Relaxed structures: Pm-3m ThTe(110) on Pnma K2SO4(001)

2 cells of ThTe(110) on 1 of K2SO4(001), with [1-10] along [010]; the film is strained by +4.2% and −4.3% in the plane and +0.4% along its normal. The learned potential PET-MAD placed the film on the substrate, for up to three pairs of terminations. DFT then relaxed up to 6 Å on each side of the interface, with the rest of the substrate held and the rest of the film rigid, and the same atoms of each slab alone.

The interface (16 K, 32 O, 8 S, 10 Te and 10 Th atoms), relaxed in r2SCAN+rVV10:
76
Lattice="5.6761 0 0 0 7.3753 0 0 0 46.08" pbc="T T F"
K 1.416 7.102 6.751
O 3.039 5.116 7.183
O 5.466 5.112 7.185
O 4.255 7.163 7.692
K 4.254 2.576 7.825
S 4.253 5.678 7.814
O 1.417 2.078 7.983
O 4.251 5.277 9.255
S 1.418 1.684 9.415
K 1.415 4.898 9.539
O 1.42 0.212 9.551
O 0.209 2.248 10.074
O 2.625 2.251 10.073
K 4.256 0.11 10.659
K 4.256 3.792 11.622
O 0.211 5.925 12.153
O 2.627 5.925 12.153
K 1.419 1.252 12.736
O 1.419 3.933 12.798
S 1.419 5.407 12.836
O 4.257 1.478 13.024
O 1.419 5.897 14.237
S 4.257 1.969 14.425
O 4.257 3.442 14.463
K 4.257 6.123 14.526
O 3.049 1.45 15.108
O 5.465 1.45 15.108
K 1.419 3.598 15.633
K 1.419 7.286 16.589
O 3.049 5.138 17.114
O 5.465 5.138 17.114
K 4.257 2.436 17.696
S 4.257 5.656 17.797
O 4.257 7.13 17.759
O 1.419 2.209 17.985
O 4.257 5.166 19.198
O 1.419 0.246 19.424
S 1.419 1.719 19.386
K 1.419 4.94 19.487
O 0.211 2.238 20.069
O 2.627 2.238 20.069
K 4.251 0.082 20.509
K 4.268 3.816 21.652
O 0.267 5.996 21.904
O 2.68 6.151 22.19
K 1.345 1.322 22.621
O 1.552 4.049 22.557
S 1.427 5.519 22.703
O 5.001 2.298 23.916
O 1.232 5.912 24.112
O 2.788 1.73 24.672
K 4.005 6.202 24.792
S 4.128 2.139 25.104
K 1.241 3.675 25.513
O 4.088 3.456 25.829
O 4.697 1.104 26.007
Te 1.58 5.895 28.237
Te 1.587 2.186 28.432
Th 4.463 0.387 28.467
Th 4.338 4.048 28.486
Th 1.589 0.349 31.076
Te 4.42 2.202 31.125
Th 1.575 4.053 31.067
Te 4.417 5.893 31.103
Th 4.417 0.357 33.836
Te 1.579 2.201 33.836
Th 4.417 4.045 33.836
Te 1.579 5.889 33.836
Te 4.412 2.202 36.522
Te 4.412 5.889 36.522
Th 1.579 0.364 36.594
Th 1.579 4.051 36.594
Th 4.407 0.361 39.075
Th 4.407 4.049 39.075
Te 1.573 2.207 39.361
Te 1.573 5.894 39.361

The slab of Pnma K2SO4(001) alone (16 K, 32 O and 8 S atoms), relaxed in r2SCAN+rVV10:
56
Lattice="5.6761 0 0 0 7.3753 0 0 0 32" pbc="T T F"
K 1.416 7.102 6.643
O 3.039 5.116 7.075
O 5.466 5.112 7.077
O 4.255 7.163 7.584
K 4.254 2.576 7.717
S 4.253 5.678 7.706
O 1.417 2.078 7.875
O 4.251 5.277 9.147
S 1.418 1.684 9.307
O 1.42 0.212 9.443
K 1.415 4.898 9.431
O 0.209 2.248 9.966
O 2.625 2.251 9.965
K 4.256 0.11 10.551
K 4.256 3.792 11.514
O 0.211 5.925 12.045
O 2.627 5.925 12.045
K 1.419 1.252 12.627
O 1.419 3.933 12.69
S 1.419 5.407 12.728
O 4.257 1.478 12.916
O 1.419 5.897 14.129
S 4.257 1.969 14.317
O 4.257 3.442 14.355
K 4.257 6.123 14.418
O 3.049 1.45 15
O 5.465 1.45 15
K 1.419 3.598 15.525
K 1.419 7.286 16.481
O 3.049 5.138 17.006
O 5.465 5.138 17.006
K 4.257 2.436 17.588
S 4.257 5.656 17.689
O 4.257 7.13 17.651
O 1.419 2.209 17.877
O 4.257 5.166 19.09
O 1.419 0.246 19.316
S 1.419 1.719 19.278
K 1.419 4.94 19.378
O 0.211 2.238 19.96
O 2.627 2.238 19.96
K 4.258 0.102 20.495
K 4.258 3.799 21.452
O 0.212 5.939 22.039
O 2.63 5.939 22.04
O 1.42 3.898 22.55
K 1.421 1.208 22.571
S 1.42 5.371 22.694
O 4.257 1.587 22.846
O 1.42 5.754 24.128
S 4.258 1.987 24.287
K 4.26 6.256 24.285
O 4.258 3.473 24.41
O 3.045 1.421 24.916
O 5.473 1.423 24.914
K 1.421 3.411 25.34

The strained slab of Pm-3m ThTe(110) alone (10 Te and 10 Th atoms), relaxed in r2SCAN+rVV10:
20
Lattice="5.6761 0 0 0 7.3753 0 0 0 25.6" pbc="T T F"
Te 1.554 2.145 7.252
Te 1.554 5.833 7.252
Th 4.389 0.301 7.501
Th 4.389 3.989 7.501
Th 1.556 0.3 10.015
Th 1.556 3.988 10.015
Te 4.394 2.144 10.079
Te 4.394 5.832 10.079
Th 4.395 0.299 12.801
Te 1.557 2.143 12.801
Th 4.395 3.987 12.801
Te 1.557 5.831 12.801
Te 4.39 2.144 15.487
Te 4.39 5.831 15.487
Th 1.557 0.306 15.559
Th 1.557 3.993 15.559
Th 4.384 0.303 18.04
Th 4.384 3.991 18.04
Te 1.551 2.149 18.326
Te 1.551 5.837 18.326
